Relaxed point defects in YRh4Ge6 (I-42m)

Each is one defect in a periodic cell, named by the atoms that it adds and removes. Nearby atoms may have rearranged, and its site needn't be the most stable one. Unless it was free, the lattice is the bulk crystal's, which may come from another functional.

One interstitial O atom (Ge36ORh24Y6), relaxed in r2SCAN with the lattice free:
67
Lattice="6.5731 6.5731 0.0059 6.5575 -6.5575 0 3.2805 3.2804 -13.4586" pbc="T T T"
Ge 13.159 3.3 -13.38
Ge 9.878 6.58 -13.38
Y 3.305 3.284 -13.212
Rh 11.894 1.207 -12.759
Rh 7.785 5.316 -12.759
Rh 7.736 -1.183 -12.639
Rh 5.395 1.158 -12.639
Ge 7.715 1.137 -11.708
Ge 11.989 5.411 -11.69
Ge 5.542 5.521 -11.625
Ge 7.616 7.595 -11.648
Ge 10.955 2.145 -10.76
Ge 8.723 4.376 -10.76
Ge 8.703 -2.144 -10.666
Ge 4.434 2.124 -10.666
Rh 4.5 4.479 -9.765
Rh 8.643 8.622 -9.768
Rh 8.654 2.076 -9.748
Rh 11.033 4.455 -9.748
Y 6.562 -0.016 -8.987
Ge 9.836 -0.025 -8.966
Ge 6.554 3.257 -8.966
Ge 13.138 3.283 -8.972
Ge 9.861 6.559 -8.972
Y 6.572 6.551 -8.875
Rh 11.043 2.071 -8.214
Rh 8.65 4.465 -8.214
Rh 8.654 -2.115 -8.147
Rh 4.463 2.075 -8.147
Ge 2.076 2.055 -7.286
Ge 4.478 4.457 -7.274
Ge 8.741 2.163 -7.22
Ge 10.96 4.381 -7.217
Ge 7.654 -1.113 -6.237
Ge 5.465 1.076 -6.237
Ge 11.962 1.149 -6.224
Ge 7.727 5.383 -6.224
Rh 5.339 -1.239 -5.266
Rh 7.793 1.215 -5.273
Rh 5.398 5.377 -5.26
Rh 7.71 7.689 -5.281
Y 3.251 3.23 -4.824
Ge 6.582 -3.3 -4.455
Ge 3.279 0.004 -4.455
Ge 9.844 -0.034 -4.482
Ge 6.544 3.266 -4.482
Y 9.856 3.278 -4.465
Rh 7.735 -1.164 -3.724
Rh 5.415 1.157 -3.724
Rh 11.892 1.205 -3.718
Rh 7.783 5.314 -3.718
Ge 5.426 -1.153 -2.758
Ge 7.708 1.129 -2.749
O 2.97 2.95 -2.71
Ge 5.515 5.494 -2.659
Ge 1.017 0.996 -2.642
Ge 8.891 -2.054 -1.839
Ge 4.524 2.312 -1.839
Ge 10.947 2.155 -1.734
Ge 8.733 4.368 -1.734
Rh 4.486 -2.093 -0.787
Rh 8.633 2.055 -0.761
Rh 4.565 4.544 -0.679
Rh 1.941 1.92 -0.587
Y 6.563 -0.016 -0.086
Ge 6.534 -3.284 -0.019
Ge 3.294 -0.044 -0.019
